Relaxed structures from a DFT study of a regular Si-O bond near the interface of amorphous SiO2 on amorphous InGaZnO4 (model 2)

They can include metastable forms and reference structures, such as a clean host or a free molecule. Learned potentials proposed many of the starting structures, and made any amorphous part.

A reaction's end (Ga20H2In20O151Si35Zn20), relaxed in r2SCAN:
248
Lattice="11 0 0 0 11 0 0 0 26.7144" pbc="T T T"
In 8.399 5.824 0.101
O 3.49 9.046 0.076
In 10.963 9.065 0.084
Zn 9.009 1.218 0.304
O 7.021 1.533 0.285
O 7.279 4.002 0.526
Zn 10.718 3.577 0.651
O 6.682 6.92 0.739
Zn 5.768 0.148 0.769
O 6.754 9.502 0.86
O 9.733 10.582 1.004
Zn 2.63 7.563 1.213
Ga 2.537 10.52 1.157
O 9.691 7.849 1.302
O 3.927 6.264 1.695
Zn 2.333 2.559 1.8
O 1.435 9.169 1.813
O 9.572 2.462 1.857
O 4.208 10.985 1.855
O 1.032 4.091 2.041
O 9.077 5.357 2.11
O 1.609 0.856 2.192
In 8.422 9.282 2.263
Zn 10.656 6.629 2.409
Zn 10.558 0.735 2.489
In 7.87 3.457 2.587
In 5.695 6.673 2.596
O 1.459 6.849 2.944
O 3.555 3.352 2.974
In 2.813 5.258 3.202
O 6.607 2.053 3.442
O 7.444 7.658 3.449
Ga 4.582 10.259 3.503
O 8.936 10.843 3.546
O 6.733 5.085 3.643
Ga 1.631 8.592 3.656
O 3.53 8.756 3.743
In 0.021 3.608 3.793
O 6.383 10.194 3.795
Ga 8.465 6 3.852
Zn 4.807 2.401 4.051
Zn 1.916 0.837 4.314
O 0.158 1.647 4.29
O 9.124 4.097 4.423
O 4.421 6.259 4.423
O 3.863 0.63 4.524
Ga 7.36 0.689 4.453
O 10.032 6.771 4.452
O 0.913 10.016 4.629
O 1.519 4.647 5.082
Zn 6.892 8.685 5.131
Zn 10.072 0.082 5.173
Ga 5.715 5.145 5.336
Ga 3.712 7.719 5.47
O 4.548 3.654 5.621
O 1.781 7.775 5.558
O 8.636 1.348 5.676
O 5.032 9.014 5.983
Ga 2.742 3.628 6.143
In 0.231 6.335 6.129
O 6.646 6.738 6.123
O 8.326 9.575 6.101
O 6.178 0.966 6.261
O 2.346 1.809 6.293
In 9.025 3.257 6.425
O 7.028 4.232 6.414
In 4.31 0.067 6.532
Ga 1.084 9.477 6.475
O 10.98 10.965 6.948
O 3.975 6.671 7.039
O 9.542 5.315 7.14
Zn 7.858 0.399 7.309
Zn 6.139 2.696 7.272
Ga 7.724 5.798 7.327
O 2.688 9.879 7.269
Ga 0.874 1.486 7.422
O 10.873 3.022 7.438
Zn 5.566 7.747 7.501
O 10.861 8.317 7.453
Ga 9.045 8.841 7.586
O 2.785 4.114 7.908
O 8.033 2.284 8.144
O 1.059 6.098 8.19
Ga 2.962 5.952 8.367
O 8.187 7.409 8.364
O 4.41 0.617 8.599
Zn 0.002 4.505 8.686
O 8.364 10.129 8.793
Zn 3.329 2.497 8.863
O 5.391 3.064 9.009
O 1.655 1.426 9.094
O 7.179 5.248 9.074
O 5.406 8.734 9.067
Ga 0.653 7.813 9.229
In 3.528 9.712 9.181
O 2.565 7.745 9.553
Ga 8.594 2.704 9.82
O 4.157 5.752 9.815
Ga 8.704 6.176 9.818
Ga 5.643 4.645 9.922
O 0.495 9.572 10.036
Zn 9.83 10.575 10.021
O 9.948 1.507 10.185
O 9.481 4.387 10.161
O 10.319 7.068 10.24
In 7.032 8.952 10.298
In 5.269 1.341 10.431
Ga 0.684 1.99 10.523
O 3.673 2.629 10.846
O 1.032 3.811 10.835
O 7.345 2.158 11.106
Ga 3.693 7.083 11.128
O 3.489 10.591 11.068
O 7.874 7.126 11.183
O 6.094 10.625 11.318
O 8.73 9.741 11.526
Ga 2.733 3.912 11.652
In 1.563 10.113 11.741
O 5.895 4.74 11.757
Zn 10.568 4.673 11.914
O 5.295 7.861 11.875
O 0.907 1.099 12.103
O 2.975 5.683 12.231
In 9.657 7.948 12.248
O 2.7 8.265 12.279
In 7.643 0.404 12.435
Zn 6.917 3.389 12.674
In 6.687 6.415 12.771
In 4.397 9.643 12.76
O 10.768 6.298 12.855
Zn 1.463 7.03 13.153
O 0.296 9.068 13.298
O 2.604 3.409 13.426
O 6.194 1.829 13.491
O 8.079 4.734 13.53
O 10.341 3.461 13.609
O 8.165 7.582 13.836
O 2.442 10.488 13.803
O 8.993 0.727 13.857
In 0.956 2.101 13.89
In 3.483 5.071 14.247
O 5.606 10.466 14.2
O 5.292 6.21 14.417
Si 1.136 9.85 14.483
Si 9.174 4.096 14.574
Si 5.622 0.983 14.76
O 0.174 0.065 15.013
O 2.172 6.487 15.052
O 4.164 1.532 15.228
Si 9.531 10.986 15.153
O 8.967 9.5 15.348
O 8.298 3.032 15.436
Si 8.171 8.109 15.364
O 4.027 8.223 15.611
O 1.647 2.475 15.735
O 9.855 5.015 15.747
Si 5.306 7.23 15.712
O 1.435 8.898 15.749
O 6.605 8.146 15.811
Si 2.519 7.745 16.029
O 6.603 1.148 16.057
Si 3.176 2.416 16.128
O 3.895 3.985 16.147
O 9.197 0.795 16.504
Si 7.989 1.862 16.5
O 8.875 7.237 16.511
O 5.104 6.219 16.964
Si 9.402 5.831 17.076
Si 4.658 4.74 17.427
O 2.539 7.453 17.603
O 3.187 1.962 17.667
O 5.922 3.887 17.873
O 8.238 5.07 17.906
O 7.98 2.426 18.014
O 10.57 6.147 18.152
O 0.757 0.789 18.376
Si 7.406 3.837 18.528
O 3.633 4.819 18.647
Si 2.029 1.771 18.77
Si 2.583 7.886 19.159
O 9.865 9.776 19.221
O 1.408 3.176 19.266
O 2.989 9.434 19.37
Si 10.859 0.049 19.521
Si 10.867 6.527 19.706
O 1.147 7.504 19.77
O 2.896 1.056 19.945
O 3.666 7.038 19.989
O 7.381 3.88 20.139
Si 3.801 5.445 20.141
O 9.952 1.134 20.335
O 9.706 7.42 20.419
O 0.124 5.13 20.508
Si 2.556 10.565 20.455
Si 9.312 8.983 20.573
O 0.963 10.47 20.57
Si 1.267 3.983 20.663
O 5.256 5.222 20.726
O 7.722 9.039 20.928
O 2.655 4.746 21.03
Si 6.503 4.457 21.379
Si 9.421 0.584 21.775
O 1.011 2.86 21.799
O 9.841 9.97 21.811
O 7.797 0.532 21.869
O 3.19 10.389 21.903
O 7.331 5.515 22.245
O 5.675 9.859 22.236
Si 7.27 10.003 22.182
O 5.908 3.262 22.281
O 10.064 1.501 22.934
Si 4.417 10.591 22.899
O 4.841 1.108 23.228
Si 0.473 2.27 23.194
O 9.579 4.953 23.405
O 8.847 7.397 23.381
Si 8.246 5.886 23.524
Si 5.314 2.606 23.616
O 7.835 9.716 23.681
O 1.393 1.242 24.068
O 3.966 3.353 24.192
O 0.463 3.492 24.235
O 0.884 6.03 24.246
O 3.925 9.899 24.292
Si 8.869 8.671 24.382
Si 10.745 4.899 24.496
O 3.169 7.366 24.712
O 6.455 2.752 24.773
O 7.537 5.653 24.927
O 10.294 9.203 24.851
H 4.232 0.068 25.305
Si 2.005 6.418 25.343
Si 3.983 8.626 25.324
O 5.563 8.293 25.415
Si 1.205 1.325 25.695
Si 3.492 3.613 25.717
O 8.14 8.19 25.78
O 4.575 0.734 25.948
O 2.728 5.019 25.868
O 10.223 4.937 26.051
O 10.799 1.89 26.245
H 3.808 1.241 26.252
O 2.428 2.413 26.272
O 1.572 10.874 26.295
Si 6.388 2.942 26.395
Si 6.712 8.252 26.53
O 1.276 7.197 26.553
O 4.796 3.354 26.678

A reaction's end (Ga20H2In20O151Si35Zn20), relaxed in r2SCAN:
248
Lattice="11 0 0 0 11 0 0 0 26.7144" pbc="T T T"
O 1.478 7.017 -0.001
Zn 10.768 2.591 0.149
In 8.533 5.626 0.144
Zn 8.588 0.796 0.309
O 6.687 1.3 0.31
In 10.913 8.826 0.385
Zn 5.181 0.078 0.514
O 7.444 3.791 0.531
O 9.878 7.17 0.713
Ga 2.305 10.775 0.714
O 6.915 6.949 0.755
O 6.366 9.472 0.851
O 9.455 10.21 1.144
O 1.143 1.27 1.169
Zn 2.822 7.781 1.284
O 9.444 2.158 1.585
Zn 0.185 6.006 1.553
Zn 2.283 2.732 1.675
O 4.032 6.368 1.739
O 1.416 9.423 1.808
O 3.843 0.115 1.899
O 1.085 4.356 2.124
O 9.14 5.222 2.197
Zn 10.495 0.681 2.383
In 7.92 9.528 2.431
In 8.067 3.396 2.632
In 5.838 6.646 2.586
O 1.463 6.974 2.857
O 3.416 3.351 3.045
In 2.858 5.379 3.222
Ga 4.482 10.341 3.426
O 7.481 7.737 3.466
O 6.664 2.171 3.555
Ga 1.602 8.658 3.632
O 8.875 10.972 3.619
O 6.882 5.15 3.707
Ga 8.668 6.051 3.816
O 3.512 8.803 3.761
O 6.318 10.291 3.758
In 0.216 3.663 3.862
O 0.362 1.618 3.976
Zn 4.813 2.48 4.006
O 4.489 6.292 4.448
O 9.309 4.027 4.48
O 3.922 0.676 4.605
Ga 7.364 0.794 4.584
Zn 2 0.899 4.612
O 0.948 10.083 4.657
O 9.906 6.914 4.784
Zn 10.158 0.163 5.129
O 1.597 4.742 5.164
Zn 6.933 8.648 5.221
Ga 5.82 5.18 5.341
Ga 3.73 7.751 5.464
O 4.625 3.698 5.633
O 1.795 7.828 5.573
O 8.764 1.405 5.752
O 5.086 9.014 5.996
Ga 2.837 3.721 6.188
In 0.261 6.387 6.219
O 6.657 6.768 6.213
O 8.319 9.623 6.16
O 6.293 0.99 6.297
O 2.323 1.925 6.324
In 9.105 3.318 6.501
O 7.11 4.268 6.453
Ga 1.138 9.507 6.503
In 4.466 0.018 6.57
O 0.059 0.037 6.931
O 3.953 6.741 7.069
Zn 6.216 2.744 7.317
O 9.589 5.332 7.302
O 2.745 9.943 7.292
Zn 8.001 0.45 7.373
Ga 7.776 5.842 7.383
Ga 0.921 1.533 7.522
O 10.92 8.39 7.533
O 10.924 3.058 7.557
Zn 5.553 7.756 7.564
Ga 9.089 8.869 7.613
O 2.864 4.163 7.961
O 8.082 2.323 8.21
O 1.104 6.147 8.267
Ga 2.999 6.001 8.423
O 8.23 7.459 8.425
O 4.479 0.659 8.617
Zn 0.032 4.566 8.773
O 8.45 10.164 8.846
Zn 3.394 2.549 8.915
O 5.444 3.105 9.047
O 7.217 5.293 9.13
O 5.448 8.806 9.093
O 1.737 1.449 9.168
In 3.554 9.774 9.225
Ga 0.699 7.867 9.299
O 2.614 7.806 9.619
Ga 8.654 2.744 9.882
O 4.205 5.808 9.862
Ga 8.749 6.212 9.87
Ga 5.683 4.687 9.972
O 0.56 9.621 10.118
Zn 9.891 10.609 10.094
O 10.014 1.546 10.238
O 9.52 4.428 10.25
O 10.365 7.109 10.303
In 7.091 8.984 10.32
In 5.329 1.374 10.466
Ga 0.749 2.031 10.586
O 3.745 2.682 10.902
O 1.095 3.851 10.893
O 3.543 10.646 11.117
O 7.396 2.189 11.153
Ga 3.733 7.13 11.186
O 7.918 7.166 11.237
O 6.154 10.656 11.359
O 8.785 9.774 11.585
Ga 2.795 3.956 11.719
O 5.928 4.78 11.809
In 1.625 10.154 11.825
O 5.344 7.9 11.916
Zn 10.629 4.721 11.969
O 0.968 1.14 12.166
O 3.026 5.731 12.296
In 9.701 7.979 12.307
O 2.762 8.315 12.352
In 7.701 0.439 12.482
Zn 6.955 3.425 12.711
In 6.721 6.455 12.823
In 4.471 9.69 12.795
O 10.829 6.342 12.919
Zn 1.506 7.108 13.25
O 0.362 9.082 13.396
O 6.257 1.856 13.535
O 2.648 3.463 13.495
O 10.387 3.492 13.642
O 8.123 4.774 13.557
O 9.058 0.787 13.896
In 1.004 2.144 13.95
O 8.196 7.624 13.89
O 2.494 10.531 13.877
In 3.509 5.134 14.323
O 5.663 10.498 14.258
O 5.327 6.266 14.491
Si 9.217 4.133 14.595
Si 1.197 9.89 14.571
Si 5.68 1.02 14.807
O 0.219 0.103 15.072
Si 9.576 0.041 15.196
O 2.223 6.557 15.161
O 4.223 1.584 15.257
Si 8.221 8.156 15.415
O 8.974 9.57 15.382
O 8.339 3.078 15.466
O 4.086 8.276 15.739
O 1.699 2.497 15.797
O 9.908 5.057 15.755
Si 5.351 7.264 15.803
O 6.671 8.149 15.914
O 1.503 8.968 15.86
O 6.655 1.194 16.11
Si 3.232 2.444 16.175
O 3.922 4.023 16.217
Si 2.575 7.805 16.156
Si 8.039 1.919 16.544
O 9.001 7.312 16.536
O 9.248 0.851 16.551
O 5.119 6.249 17.049
Si 9.468 5.877 17.079
Si 4.69 4.763 17.501
O 3.263 1.953 17.704
O 2.584 7.52 17.738
O 5.971 3.92 17.91
O 8.261 5.156 17.884
O 8.045 2.507 18.048
O 10.643 6.125 18.164
O 0.845 0.712 18.295
Si 7.462 3.92 18.542
O 3.696 4.793 18.748
Si 2.066 1.73 18.76
O 9.926 9.681 19.049
O 1.398 3.124 19.243
Si 2.592 7.858 19.322
Si 10.856 0.002 19.38
O 2.98 9.39 19.637
Si 10.867 6.484 19.734
O 1.139 7.458 19.883
O 2.885 1.031 19.974
O 9.833 1.099 20.019
O 7.458 4.022 20.149
O 3.65 6.964 20.139
Si 3.809 5.368 20.268
O 9.658 7.389 20.365
Si 9.224 8.953 20.365
O 0.103 5.071 20.52
O 7.592 8.99 20.559
O 0.864 10.53 20.575
Si 2.467 10.601 20.59
Si 1.228 3.893 20.662
O 5.245 5.163 20.923
O 2.626 4.622 21.078
O 7.542 0.517 21.398
Si 9.158 0.629 21.42
Si 6.612 4.498 21.452
O 9.603 10.022 21.587
O 0.897 2.732 21.746
Si 7.021 9.996 21.727
O 5.416 9.961 21.771
O 2.983 10.582 22.107
O 6.176 3.219 22.327
O 7.456 5.556 22.317
O 9.647 1.641 22.574
Si 4.412 10.652 22.835
Si 0.163 2.064 23.023
O 4.949 1.116 23.245
O 7.455 9.672 23.264
O 8.889 7.508 23.424
O 9.719 5.044 23.548
Si 5.489 2.592 23.63
Si 8.375 5.957 23.598
O 0.72 0.685 23.702
O 0.316 3.142 24.197
O 4.193 3.424 24.181
Si 8.554 8.901 24.16
O 4.216 9.891 24.244
O 9.9 9.767 24.436
O 1.064 5.672 24.467
Si 10.839 4.62 24.621
O 2.905 7.622 24.57
O 6.597 2.631 24.822
Si 10.883 10.983 24.929
O 7.653 5.763 24.998
H 3.45 0.316 25.288
Si 3.956 8.65 25.252
Si 2.162 6.419 25.378
O 5.397 7.963 25.506
O 7.93 8.651 25.635
O 9.997 1.117 25.683
Si 3.763 3.852 25.689
O 3.358 5.389 25.761
O 0.938 10.231 25.928
O 3.491 0.751 26.15
H 2.72 2.045 26.113
O 2.45 3.022 26.25
O 10.345 4.437 26.166
Si 6.449 2.818 26.44
Si 6.63 8.229 26.514
O 4.95 3.407 26.7
O 3.443 9.18 26.694

A reaction's end (Ga20H2In20O151Si35Zn20), relaxed in HSE06:
248
Lattice="11 0 0 0 11 0 0 0 26.7144" pbc="T T T"
In 8.352 5.749 0.065
O 3.497 9.051 0.051
In 10.972 9.073 0.089
Zn 8.999 1.21 0.275
O 7.001 1.5 0.259
O 7.258 3.961 0.525
Zn 5.754 0.105 0.739
Zn 10.705 3.577 0.658
O 6.699 6.9 0.736
O 6.776 9.478 0.857
O 9.743 10.594 0.992
Zn 2.653 7.578 1.2
Ga 2.54 10.537 1.153
O 9.738 7.9 1.346
O 3.953 6.291 1.718
O 9.534 2.452 1.815
Zn 2.325 2.59 1.802
O 1.461 9.178 1.809
O 4.214 10.965 1.856
O 1.005 4.098 2.057
O 9.06 5.368 2.074
O 1.626 0.875 2.186
In 8.448 9.291 2.254
Zn 10.678 6.619 2.389
Zn 10.557 0.766 2.465
In 7.882 3.455 2.593
In 5.721 6.677 2.599
O 1.482 6.859 2.945
O 3.538 3.379 2.991
In 2.841 5.29 3.212
O 7.451 7.668 3.444
O 6.612 2.075 3.454
Ga 4.579 10.276 3.517
O 8.93 10.846 3.537
O 6.749 5.098 3.644
Ga 1.646 8.604 3.652
In 0.058 3.633 3.837
Ga 8.478 6.009 3.819
O 3.535 8.775 3.766
O 6.374 10.209 3.814
Zn 4.803 2.419 4.058
Zn 1.914 0.843 4.315
O 0.156 1.664 4.259
Ga 7.366 0.695 4.437
O 9.14 4.09 4.395
O 4.437 6.279 4.429
O 10.05 6.742 4.434
O 3.867 0.64 4.544
O 0.922 10.022 4.627
O 1.531 4.674 5.093
Zn 6.897 8.697 5.133
Zn 10.079 0.102 5.161
Ga 5.731 5.162 5.335
Ga 3.716 7.733 5.478
O 4.556 3.687 5.619
O 1.783 7.793 5.56
O 8.627 1.352 5.666
O 5.037 9.021 5.997
In 0.24 6.367 6.119
O 6.64 6.737 6.138
O 8.329 9.579 6.111
Ga 2.758 3.656 6.15
O 6.173 0.979 6.285
O 2.33 1.851 6.28
In 9.008 3.258 6.399
O 7.042 4.239 6.413
In 4.329 0.064 6.546
Ga 1.098 9.501 6.476
O 0.001 10.991 6.93
O 9.546 5.327 7.103
O 3.955 6.699 7.051
Zn 7.859 0.402 7.303
Zn 6.152 2.71 7.286
Ga 7.733 5.805 7.326
O 2.7 9.896 7.28
Ga 0.873 1.52 7.414
O 10.848 3.034 7.402
Zn 5.556 7.749 7.512
O 10.871 8.346 7.456
Ga 9.052 8.848 7.59
O 2.798 4.14 7.911
O 8.044 2.294 8.144
O 1.045 6.114 8.18
O 8.206 7.408 8.349
Ga 2.949 5.974 8.378
O 4.401 0.627 8.613
Zn 10.927 4.547 8.616
O 8.368 10.127 8.796
Zn 3.318 2.526 8.885
O 5.397 3.084 9.02
O 1.635 1.48 9.091
O 7.169 5.277 9.07
O 5.415 8.749 9.076
Ga 0.643 7.83 9.236
In 3.539 9.712 9.188
O 2.551 7.752 9.559
Ga 8.598 2.711 9.821
O 4.151 5.772 9.823
Ga 8.685 6.203 9.825
Ga 5.639 4.67 9.925
Zn 9.821 10.585 10.037
O 9.476 4.405 10.141
O 0.484 9.581 10.056
O 9.947 1.519 10.202
O 10.298 7.095 10.239
In 7.03 8.988 10.3
In 5.282 1.365 10.415
Ga 0.679 1.995 10.544
O 3.696 2.642 10.863
O 1.035 3.791 10.91
O 7.351 2.168 11.11
Ga 3.673 7.079 11.149
O 3.467 10.561 11.072
O 7.85 7.156 11.184
O 6.089 10.655 11.301
O 8.709 9.751 11.535
Ga 2.736 3.896 11.692
O 5.919 4.763 11.752
In 1.551 10.105 11.753
Zn 10.563 4.677 11.921
O 5.265 7.867 11.899
O 0.913 1.095 12.119
O 2.982 5.669 12.253
In 9.633 7.96 12.251
O 2.675 8.255 12.286
In 7.622 0.416 12.438
Zn 6.91 3.399 12.681
O 10.744 6.316 12.838
In 6.668 6.435 12.774
In 4.369 9.64 12.76
Zn 1.437 7.035 13.175
O 0.282 9.063 13.305
O 6.194 1.83 13.496
O 2.619 3.41 13.465
O 10.333 3.448 13.621
O 8.072 4.722 13.564
O 8.143 7.583 13.839
O 2.425 10.473 13.807
O 8.948 0.672 13.882
In 0.958 2.112 13.893
O 5.575 10.473 14.181
In 3.474 5.084 14.268
O 5.283 6.211 14.427
Si 1.119 9.845 14.488
Si 9.169 4.075 14.59
Si 5.612 0.98 14.755
O 0.154 0.053 15.015
O 2.165 6.493 15.06
O 4.165 1.54 15.231
Si 9.516 10.951 15.17
Si 8.158 8.086 15.373
O 8.985 9.456 15.379
O 8.311 3.002 15.455
O 4.022 8.218 15.622
O 1.645 2.45 15.738
Si 5.298 7.227 15.722
O 9.862 4.987 15.761
O 6.594 8.144 15.818
O 1.43 8.897 15.753
O 6.594 1.126 16.05
Si 2.513 7.748 16.036
Si 3.172 2.414 16.13
O 3.88 3.987 16.158
O 9.176 0.755 16.52
Si 7.978 1.83 16.505
O 8.836 7.186 16.509
O 5.096 6.214 16.968
Si 9.402 5.802 17.083
Si 4.659 4.734 17.43
O 2.534 7.45 17.606
O 3.19 1.958 17.666
O 5.931 3.885 17.849
O 8.264 5.025 17.926
O 7.954 2.388 18.019
O 10.567 6.152 18.148
O 0.77 0.785 18.384
Si 7.401 3.808 18.524
O 3.654 4.81 18.662
Si 2.042 1.764 18.774
Si 2.586 7.88 19.159
O 9.885 9.773 19.218
O 1.425 3.167 19.275
O 2.993 9.425 19.365
Si 10.875 0.044 19.525
Si 10.871 6.523 19.7
O 1.154 7.492 19.768
O 2.913 1.044 19.939
O 3.671 7.035 19.986
O 7.354 3.856 20.131
Si 3.806 5.445 20.151
O 9.963 1.127 20.331
O 9.719 7.421 20.413
Si 2.57 10.557 20.449
O 0.128 5.124 20.493
Si 9.328 8.983 20.564
O 0.979 10.47 20.574
Si 1.272 3.984 20.662
O 5.252 5.228 20.753
O 7.74 9.039 20.917
O 2.653 4.753 21.031
Si 6.501 4.447 21.376
Si 9.434 0.579 21.769
O 1.012 2.87 21.802
O 9.852 9.967 21.801
O 7.814 0.523 21.869
O 3.215 10.375 21.89
O 7.351 5.499 22.221
O 5.703 9.855 22.228
Si 7.296 9.994 22.177
O 5.912 3.255 22.28
O 10.072 1.499 22.924
Si 4.439 10.578 22.884
O 4.846 1.098 23.215
Si 0.473 2.274 23.191
O 9.586 4.952 23.403
O 8.849 7.383 23.378
Si 8.249 5.875 23.507
Si 5.314 2.594 23.606
O 7.859 9.702 23.674
O 1.391 1.247 24.064
O 3.969 3.342 24.177
O 0.456 3.491 24.234
O 0.89 6.022 24.251
O 3.956 9.882 24.274
Si 8.88 8.651 24.383
Si 10.746 4.898 24.497
O 3.179 7.362 24.697
O 6.448 2.735 24.766
O 7.521 5.632 24.894
O 10.299 9.177 24.862
H 4.224 0.061 25.284
Si 2.018 6.417 25.335
Si 3.998 8.616 25.311
O 5.573 8.273 25.425
Si 1.206 1.336 25.689
Si 3.495 3.609 25.697
O 8.151 8.162 25.775
O 4.553 0.719 25.935
O 2.75 5.021 25.851
O 10.209 4.937 26.043
H 3.79 1.24 26.215
O 10.805 1.898 26.238
O 2.428 2.422 26.258
O 1.577 10.89 26.293
Si 6.371 2.906 26.386
O 1.298 7.194 26.546
Si 6.729 8.23 26.53
O 4.789 3.338 26.663

A reaction's end (Ga20H2In20O151Si35Zn20), relaxed in HSE06:
248
Lattice="11 0 0 0 11 0 0 0 26.7144" pbc="T T T"
In 8.39 5.699 0.026
In 10.889 8.989 0.003
O 3.616 9.205 0.086
O 6.67 1.403 0.218
O 7.501 3.773 0.425
Zn 8.546 1.019 0.527
Zn 10.7 3.498 0.658
O 6.682 6.802 0.69
O 6.726 9.387 0.833
Zn 5.615 10.942 0.802
O 9.634 10.552 0.925
Ga 2.485 10.565 1.07
Zn 2.663 7.627 1.197
O 9.743 7.819 1.319
O 9.471 2.32 1.659
Zn 2.299 2.686 1.69
O 3.934 6.309 1.726
O 1.49 9.185 1.838
O 4.14 0.011 1.893
O 1.62 0.922 2.09
O 0.867 4.173 2.147
O 9.014 5.332 2.066
In 8.454 9.213 2.249
Zn 10.602 0.756 2.347
Zn 10.716 6.491 2.343
In 7.947 3.442 2.609
In 5.719 6.652 2.587
O 1.481 6.863 2.95
O 3.431 3.359 3.06
In 2.825 5.304 3.227
O 6.624 2.067 3.415
O 7.443 7.652 3.428
Ga 4.551 10.268 3.527
O 8.924 10.82 3.488
O 6.752 5.083 3.643
Ga 1.649 8.611 3.642
Ga 8.476 5.999 3.812
O 3.544 8.754 3.778
O 6.357 10.2 3.784
Zn 4.798 2.422 4.021
In 0.121 3.639 3.971
Zn 1.927 0.851 4.224
O 0.159 1.639 4.19
Ga 7.365 0.675 4.408
O 9.146 4.041 4.386
O 4.441 6.266 4.433
O 10.056 6.696 4.417
O 3.859 0.645 4.542
O 0.934 10.034 4.618
Zn 10.101 0.114 5.105
Zn 6.875 8.694 5.129
O 1.555 4.704 5.159
Ga 5.736 5.156 5.335
Ga 3.714 7.729 5.482
O 8.626 1.331 5.636
O 4.581 3.667 5.623
O 1.78 7.803 5.564
O 5.033 9.024 6.001
In 0.239 6.389 6.13
O 6.643 6.733 6.133
O 8.313 9.563 6.101
Ga 2.79 3.654 6.172
O 6.167 0.973 6.27
O 2.335 1.857 6.281
In 8.987 3.237 6.4
O 7.047 4.235 6.415
In 4.311 0.08 6.547
Ga 1.097 9.513 6.467
O 10.992 10.997 6.909
O 9.546 5.321 7.091
O 3.955 6.696 7.055
Zn 7.854 0.384 7.279
Zn 6.137 2.703 7.277
Ga 7.737 5.803 7.325
O 2.693 9.904 7.287
Ga 0.876 1.515 7.406
O 10.848 3.031 7.364
O 10.869 8.347 7.449
Zn 5.557 7.747 7.51
Ga 9.048 8.845 7.581
O 2.816 4.141 7.93
O 8.041 2.275 8.137
O 1.043 6.111 8.186
O 8.211 7.401 8.347
Ga 2.95 5.978 8.39
O 4.402 0.626 8.616
Zn 10.915 4.541 8.589
O 8.368 10.122 8.788
Zn 3.315 2.521 8.902
O 5.403 3.08 9.021
O 1.626 1.486 9.088
O 7.173 5.271 9.068
O 5.419 8.742 9.076
Ga 0.642 7.825 9.236
In 3.545 9.704 9.188
O 2.551 7.744 9.56
Ga 8.597 2.701 9.816
O 4.158 5.772 9.832
Ga 8.687 6.195 9.827
Ga 5.643 4.667 9.927
Zn 9.819 10.579 10.032
O 9.484 4.395 10.129
O 0.483 9.576 10.052
O 9.948 1.512 10.197
O 10.298 7.09 10.242
In 7.033 8.98 10.299
In 5.294 1.364 10.413
Ga 0.678 1.989 10.551
O 3.705 2.635 10.873
O 1.044 3.779 10.928
O 7.355 2.161 11.11
O 3.465 10.547 11.071
Ga 3.675 7.068 11.163
O 7.85 7.148 11.184
O 6.09 10.648 11.297
O 8.71 9.743 11.532
Ga 2.743 3.883 11.71
O 5.93 4.754 11.753
In 1.55 10.094 11.752
Zn 10.573 4.67 11.923
O 5.267 7.86 11.906
O 0.914 1.084 12.123
O 2.989 5.657 12.271
In 9.636 7.95 12.251
O 2.674 8.242 12.292
In 7.618 0.405 12.442
Zn 6.918 3.392 12.688
O 10.75 6.308 12.842
In 6.668 6.427 12.777
In 4.369 9.634 12.761
Zn 1.44 7.03 13.195
O 0.29 9.051 13.308
O 6.191 1.825 13.5
O 2.625 3.396 13.482
O 10.349 3.443 13.628
O 8.085 4.716 13.564
O 8.146 7.573 13.838
O 2.434 10.464 13.805
O 8.954 0.665 13.875
In 0.966 2.098 13.904
O 5.581 10.465 14.177
In 3.467 5.074 14.292
O 5.282 6.199 14.433
Si 1.129 9.837 14.487
Si 9.182 4.069 14.593
Si 5.618 0.97 14.76
O 0.161 0.046 15.004
O 2.171 6.491 15.094
Si 9.524 10.942 15.161
O 4.177 1.524 15.26
O 8.319 2.991 15.446
Si 8.165 8.077 15.373
O 8.988 9.449 15.371
O 4.031 8.215 15.632
Si 5.302 7.216 15.727
O 1.652 2.412 15.757
O 9.87 4.978 15.77
O 6.603 8.127 15.824
O 1.438 8.899 15.758
O 6.613 1.105 16.045
Si 2.523 7.756 16.06
Si 3.174 2.387 16.161
O 3.861 3.971 16.178
O 9.194 0.745 16.513
Si 7.993 1.815 16.494
O 8.854 7.184 16.508
O 5.09 6.202 16.971
Si 9.403 5.797 17.089
Si 4.657 4.722 17.435
O 2.546 7.502 17.639
O 3.198 1.932 17.701
O 5.929 3.859 17.822
O 8.248 5.021 17.909
O 7.969 2.376 18.006
O 10.549 6.142 18.177
O 0.79 0.766 18.422
Si 7.399 3.791 18.498
O 3.67 4.808 18.68
Si 2.058 1.746 18.821
Si 2.571 7.901 19.202
O 9.874 9.782 19.245
O 1.442 3.159 19.299
O 2.997 9.431 19.473
Si 10.876 0.041 19.558
Si 10.857 6.535 19.724
O 1.122 7.527 19.775
O 2.911 1.035 20.008
O 3.637 7.031 20.022
O 7.344 3.825 20.101
Si 3.824 5.448 20.166
O 9.973 1.14 20.35
O 9.689 7.431 20.428
O 0.166 5.142 20.515
Si 9.289 8.996 20.583
O 0.957 10.469 20.632
Si 2.551 10.559 20.552
Si 1.296 3.981 20.686
O 5.301 5.297 20.726
O 7.691 9.094 20.908
O 2.696 4.722 21.055
Si 6.534 4.479 21.337
Si 9.431 0.602 21.785
O 1.022 2.862 21.817
O 9.806 9.979 21.826
O 7.814 0.589 21.869
O 3.143 10.396 22.028
Si 7.244 10.077 22.148
O 7.473 5.463 22.157
O 5.646 10.089 22.167
O 5.907 3.356 22.287
O 10.06 1.518 22.948
Si 4.415 10.775 22.92
O 4.641 1.34 23.157
Si 0.492 2.24 23.204
O 8.746 7.416 23.295
O 9.727 5.065 23.405
Si 8.315 5.865 23.467
Si 5.25 2.755 23.604
O 7.737 9.721 23.656
O 1.39 1.115 23.965
O 0.483 3.458 24.24
O 4.019 3.604 24.252
O 1.063 5.975 24.262
Si 8.771 8.655 24.324
O 4.208 10.232 24.437
Si 10.864 4.907 24.514
O 2.939 7.956 24.477
O 6.408 2.672 24.745
O 7.583 5.556 24.845
O 10.195 9.145 24.787
Si 2.143 6.727 25.191
Si 4.013 8.857 25.283
H 3.615 0.595 25.408
O 5.482 8.182 25.398
Si 1.464 0.951 25.587
O 3.403 5.752 25.579
Si 3.747 4.193 25.741
O 8.073 8.119 25.72
O 3.087 1.151 26.007
O 10.292 4.93 26.052
H 1.713 3.138 26.172
O 1.292 10.48 26.211
Si 6.384 2.928 26.348
O 0.601 2.032 26.373
O 1.36 7.288 26.484
Si 6.661 8.14 26.488
O 2.454 3.654 26.59
O 4.982 3.69 26.671
